Relaxed structures: HfZr3S6

Films of HfZr3S6 with (010) faces were cut to different thicknesses. Each has the bulk's composition, and bare surfaces. Indices refer to the conventional cell of the ordered crystal (C2/m). The in-plane lattice was held at the bulk's, and all atoms relaxed.

HfZr3S6 (C2/m), relaxed in PBEsol:
{"group": "C2/m", "cell": {"a": 6.152, "b": 10.666, "c": 6.276, "beta": 109.04}, "sites": [["Hf", "2a", 0, 0, 0], ["S", "4i", 0.2454, 0.5, 0.2453], ["S", "8j", 0.2481, 0.1692, 0.2334], ["Zr", "2d", 0, 0.5, 0.5], ["Zr", "4h", 0, 0.1736, 0.5]]}

The (010) surface of HfZr3S6 (C2/m), 5.3 Å film, relaxed in r2SCAN:
10
Lattice="6.3339 -0.0112 0 -2.0348 5.9221 0 0 0 16.7043" pbc="T T F"
S 4.182 1.542 6.505
S 0.118 4.368 6.505
Zr 2.15 2.955 6.934
Zr 3.167 -0.006 8.352
S 0.911 1.28 8.352
Hf -1.017 2.961 8.352
S 3.388 4.631 8.352
Zr 2.15 2.955 9.77
S 4.182 1.542 10.2
S 0.118 4.368 10.2

The (010) surface of HfZr3S6 (C2/m), 5.3 Å film, relaxed in PBEsol:
10
Lattice="6.2762 -0.0004 0 -2.0063 5.8158 0 0 0 16.7043" pbc="T T F"
S 4.158 1.514 6.504
S 0.112 4.301 6.504
Zr 2.135 2.908 6.934
Zr 3.138 0 8.352
S 0.904 1.247 8.352
Hf -1.003 2.908 8.352
S 3.366 4.568 8.352
Zr 2.135 2.908 9.77
S 4.158 1.514 10.2
S 0.112 4.301 10.2

The (010) surface of HfZr3S6 (C2/m), 10.7 Å film, relaxed in r2SCAN:
20
Lattice="6.3339 -0.0112 0 -2.0348 5.9221 0 0 0 22.0377" pbc="T T F"
S 4.163 1.56 6.471
S 0.136 4.351 6.471
Zr 2.15 2.955 6.952
Hf -1.017 2.961 8.309
Zr 3.167 -0.006 8.365
S 0.971 1.353 8.386
S 3.328 4.558 8.386
S 4.317 1.487 10.132
Zr 2.15 2.955 10.141
S -0.018 4.424 10.132
Zr 3.167 -0.006 11.896
S 1 1.463 11.905
S 3.3 4.448 11.905
Hf 0 0 13.729
S 4.345 1.597 13.651
Zr 2.15 2.955 13.672
S -0.046 4.314 13.651
Zr 3.167 -0.006 15.086
S 1.154 1.39 15.566
S 3.145 4.521 15.566

The (010) surface of HfZr3S6 (C2/m), 10.7 Å film, relaxed in PBEsol:
20
Lattice="6.2762 -0.0004 0 -2.0063 5.8158 0 0 0 22.0377" pbc="T T F"
S 4.129 1.526 6.511
S 0.141 4.29 6.511
Zr 2.135 2.908 7.008
Hf -1.003 2.908 8.341
Zr 3.138 0 8.423
S 0.958 1.311 8.431
S 3.312 4.504 8.431
S 4.316 1.471 10.167
Zr 2.135 2.908 10.174
S -0.046 4.344 10.167
Zr 3.138 0 11.863
S 0.957 1.436 11.87
S 3.313 4.379 11.87
S 4.315 1.596 13.606
Zr 2.135 2.908 13.615
S -0.045 4.219 13.606
Hf 0 0 13.697
Zr 3.138 0 15.03
S 1.144 1.382 15.527
S 3.125 4.434 15.527

The (010) surface of HfZr3S6 (C2/m), 16.0 Å film, relaxed in r2SCAN:
30
Lattice="6.3339 -0.0112 0 -2.0348 5.9221 0 0 0 27.371" pbc="T T F"
S 4.154 1.569 6.419
S 0.145 4.342 6.419
Zr 2.15 2.955 6.906
Zr 3.167 -0.006 8.301
S 0.966 1.343 8.33
Hf -1.017 2.961 8.269
S 3.333 4.568 8.33
S 4.33 1.494 10.087
Zr 2.15 2.955 10.065
S -0.031 4.417 10.087
Zr 3.167 -0.006 11.723
S 1.009 1.467 11.89
S 3.29 4.444 11.89
Hf 0 0 13.685
S 4.227 1.436 13.685
Zr 2.15 2.955 13.685
S 0.073 4.475 13.685
S 1.009 1.467 15.48
S 3.29 4.444 15.48
Zr 3.167 -0.006 15.648
S 4.33 1.494 17.284
Zr 2.15 2.955 17.306
S -0.031 4.417 17.284
S 0.966 1.343 19.041
S 3.333 4.568 19.041
Zr 3.167 -0.006 19.07
Hf -1.017 2.961 19.102
Zr 2.15 2.955 20.465
S 4.154 1.569 20.952
S 0.145 4.342 20.952

The (010) surface of HfZr3S6 (C2/m), 16.0 Å film, relaxed in PBEsol:
30
Lattice="6.2762 -0.0004 0 -2.0063 5.8158 0 0 0 27.371" pbc="T T F"
S 4.124 1.534 6.502
S 0.146 4.281 6.502
Zr 2.135 2.908 6.997
Hf -1.003 2.908 8.34
Zr 3.138 0 8.394
S 0.954 1.304 8.416
S 3.316 4.511 8.416
Zr 2.135 2.908 10.144
S 4.318 1.472 10.165
S -0.049 4.343 10.165
Zr 3.138 0 11.792
S 0.974 1.448 11.892
S 3.296 4.367 11.892
Hf 0 0 13.685
S 4.214 1.46 13.685
Zr 2.135 2.908 13.685
S 0.055 4.355 13.685
S 0.974 1.448 15.479
S 3.296 4.367 15.479
Zr 3.138 0 15.579
S 4.318 1.472 17.206
Zr 2.135 2.908 17.227
S -0.049 4.343 17.206
Zr 3.138 0 18.977
S 0.954 1.304 18.955
Hf -1.003 2.908 19.031
S 3.316 4.511 18.955
Zr 2.135 2.908 20.374
S 4.124 1.534 20.869
S 0.146 4.281 20.869

The (010) surface of HfZr3S6 (C2/m), 21.3 Å film, relaxed in r2SCAN:
40
Lattice="6.3339 -0.0112 0 -2.0348 5.9221 0 0 0 32.7043" pbc="T T F"
S 4.155 1.567 6.372
S 0.144 4.344 6.372
Zr 2.15 2.955 6.856
Hf -1.017 2.961 8.223
Zr 3.167 -0.006 8.252
S 0.976 1.358 8.295
S 3.324 4.553 8.295
S 4.331 1.493 10.042
S -0.032 4.418 10.042
Zr 2.15 2.955 10.061
Zr 3.167 -0.006 11.677
S 1.01 1.455 11.85
S 3.289 4.456 11.85
S 4.231 1.447 13.622
Zr 2.15 2.955 13.636
S 0.068 4.464 13.622
Hf 0 0 13.671
S 0.987 1.474 15.452
S 3.312 4.437 15.452
Zr 3.167 -0.006 15.556
Zr 2.15 2.955 17.149
S 4.329 1.476 17.252
S -0.03 4.435 17.252
Hf -1.017 2.961 19.034
Zr 3.167 -0.006 19.068
S 1.085 1.503 19.083
S 3.214 4.408 19.083
S 4.307 1.495 20.855
S -0.008 4.416 20.855
Zr 2.15 2.955 21.027
Zr 3.167 -0.006 22.643
S 0.985 1.457 22.663
S 3.314 4.454 22.663
S 4.341 1.592 24.409
S -0.042 4.319 24.409
Hf 0 0 24.482
Zr 2.15 2.955 24.452
Zr 3.167 -0.006 25.848
S 1.162 1.383 26.332
S 3.137 4.528 26.332

The (010) surface of HfZr3S6 (C2/m), 21.3 Å film, relaxed in PBEsol:
40
Lattice="6.2762 -0.0004 0 -2.0063 5.8158 0 0 0 32.7043" pbc="T T F"
S 4.124 1.533 6.5
S 0.146 4.283 6.5
Zr 2.135 2.908 6.999
Hf -1.003 2.908 8.337
Zr 3.138 0 8.391
S 0.958 1.31 8.422
S 3.312 4.505 8.422
S 4.318 1.473 10.164
Zr 2.135 2.908 10.162
S -0.048 4.343 10.164
Zr 3.138 0 11.792
S 0.973 1.437 11.893
S 3.297 4.378 11.893
Hf 0 0 13.704
S 4.22 1.471 13.667
Zr 2.135 2.908 13.671
S 0.05 4.345 13.667
Zr 3.138 0 15.538
S 0.964 1.455 15.488
S 3.306 4.36 15.488
S 4.309 1.452 17.216
Zr 2.135 2.908 17.166
S -0.039 4.363 17.216
Zr 3.138 0 19.033
S 1.053 1.437 19.037
Hf -1.003 2.908 19
S 3.216 4.379 19.037
S 4.3 1.47 20.812
S -0.03 4.345 20.812
Zr 2.135 2.908 20.913
Zr 3.138 0 22.542
S 0.955 1.435 22.54
S 3.315 4.381 22.54
S 4.315 1.597 24.282
Zr 2.135 2.908 24.313
S -0.045 4.218 24.282
Hf 0 0 24.367
Zr 3.138 0 25.706
S 1.149 1.375 26.204
S 3.121 4.44 26.204
